Relaxed structures: P41212 TeO2(101) on P42/mbc SeO2(100)

2 cells of TeO2(101) on 2 of SeO2(100), with [010] along [01-1]; the film is strained by +2.3% and −4.9% in the plane and +0.7% along its normal. The learned potential PET-MAD placed the film on the substrate, for up to three pairs of terminations. DFT then relaxed up to 6 Å on each side of the interface, with the rest of the substrate held and the rest of the film rigid, and the same atoms of each slab alone.

The strained slab of P41212 TeO2(101) alone (80 O and 40 Te atoms), relaxed in r2SCAN+rVV10:
120
Lattice="5.0592 8.2437 0 -5.0592 8.2437 0 0 0 33.6" pbc="T T F"
O -0.162 2.449 7.307
O 2.367 6.571 7.306
Te -1.481 3.903 7.417
Te 1.048 8.025 7.417
O -2.953 5.444 7.592
O -0.424 9.565 7.592
O -3.104 9.002 7.97
O -0.575 13.125 7.97
Te 0.087 0.648 8.159
Te 2.616 4.77 8.159
O -0.217 6.967 8.317
O 2.314 11.088 8.317
O -0.516 4.432 9.016
O 2.014 8.555 9.016
Te -1.51 9.498 9.131
Te 1.02 13.619 9.131
O -2.245 11.211 9.344
O 0.284 15.332 9.343
O -0.279 1.369 9.878
O 2.25 5.491 9.878
O -2.311 6.494 10.036
O 0.218 10.616 10.037
Te -0.534 5.983 10.185
Te 1.995 10.105 10.185
Te 0.755 2.55 11.327
Te 3.284 6.673 11.327
O -3.006 9.442 11.432
O -0.477 13.564 11.432
O -1.214 4.454 11.495
O 1.315 8.575 11.494
O -1.116 7.674 12.189
O 1.414 11.796 12.19
Te -3.013 7.564 12.361
Te -0.484 11.685 12.361
O -0.581 1.933 12.545
O 1.948 6.054 12.545
O 1.81 3.279 13.035
O 4.339 7.4 13.035
Te -1.929 4.173 13.232
Te 0.601 8.295 13.232
O -2.772 5.852 13.53
O -0.242 9.974 13.53
O -0.205 5.251 13.924
O 2.325 9.373 13.924
O -3.27 8.46 14.02
O -0.74 12.582 14.02
Te 1.603 4.758 14.204
Te 4.132 8.88 14.204
Te -2.187 9.646 15.403
Te 0.343 13.768 15.403
O -0.906 8.246 15.491
O 1.624 12.368 15.491
O 0.899 3.255 15.554
O 3.429 7.377 15.554
O 1.01 6.513 16.254
O 3.54 10.634 16.254
Te -0.866 6.399 16.447
Te 1.663 10.52 16.447
O -3.492 9.009 16.618
O -0.962 13.131 16.618
O -3.631 6.234 17.108
O -1.101 10.355 17.108
Te 0.22 3.007 17.305
Te 2.749 7.128 17.305
O -0.623 4.686 17.603
O 1.906 8.807 17.603
O 1.944 4.084 17.997
O 4.473 8.206 17.997
O -1.121 7.293 18.092
O 1.408 11.415 18.092
Te -3.838 7.713 18.277
Te -1.308 11.835 18.277
Te -2.568 4.357 19.476
Te -0.038 8.479 19.476
O -1.287 2.957 19.563
O 1.243 7.079 19.563
O -2.012 10.332 19.627
O 0.518 14.454 19.627
O 0.629 1.224 20.327
O 3.159 5.346 20.327
Te 1.282 5.232 20.519
Te 3.812 9.354 20.519
O -1.344 7.843 20.691
O 1.186 11.964 20.691
O -1.482 5.067 21.181
O 1.047 9.188 21.181
Te -2.691 10.083 21.378
Te -0.161 14.205 21.378
O 1.522 3.517 21.714
O 4.052 7.638 21.714
O -3.476 6.989 22.026
O -0.946 11.111 22.026
O 0.956 6.136 22.157
O 3.486 10.258 22.157
Te -1.674 6.545 22.367
Te 0.855 10.666 22.367
O 0.769 1.641 23.516
Te -0.391 3.098 23.531
O 3.298 5.763 23.516
Te 2.139 7.22 23.531
O -2.392 5.062 23.805
O 0.138 9.184 23.805
O -2.315 8.425 24.493
O 0.214 12.547 24.493
Te -4.154 8.032 24.66
Te -1.625 12.153 24.66
O 0.763 6.51 24.759
O 3.293 10.632 24.759
O 0.684 3.692 25.258
O 3.213 7.814 25.258
Te -0.479 8.972 25.597
Te 2.051 13.094 25.597
O -3.728 6.543 26.014
O -1.198 10.665 26.014
O 0.316 0.835 26.123
O 2.845 4.957 26.123
Te 0.764 5.278 26.288
O -1.207 5.426 26.319
Te 3.293 9.4 26.288
O 1.323 9.548 26.319
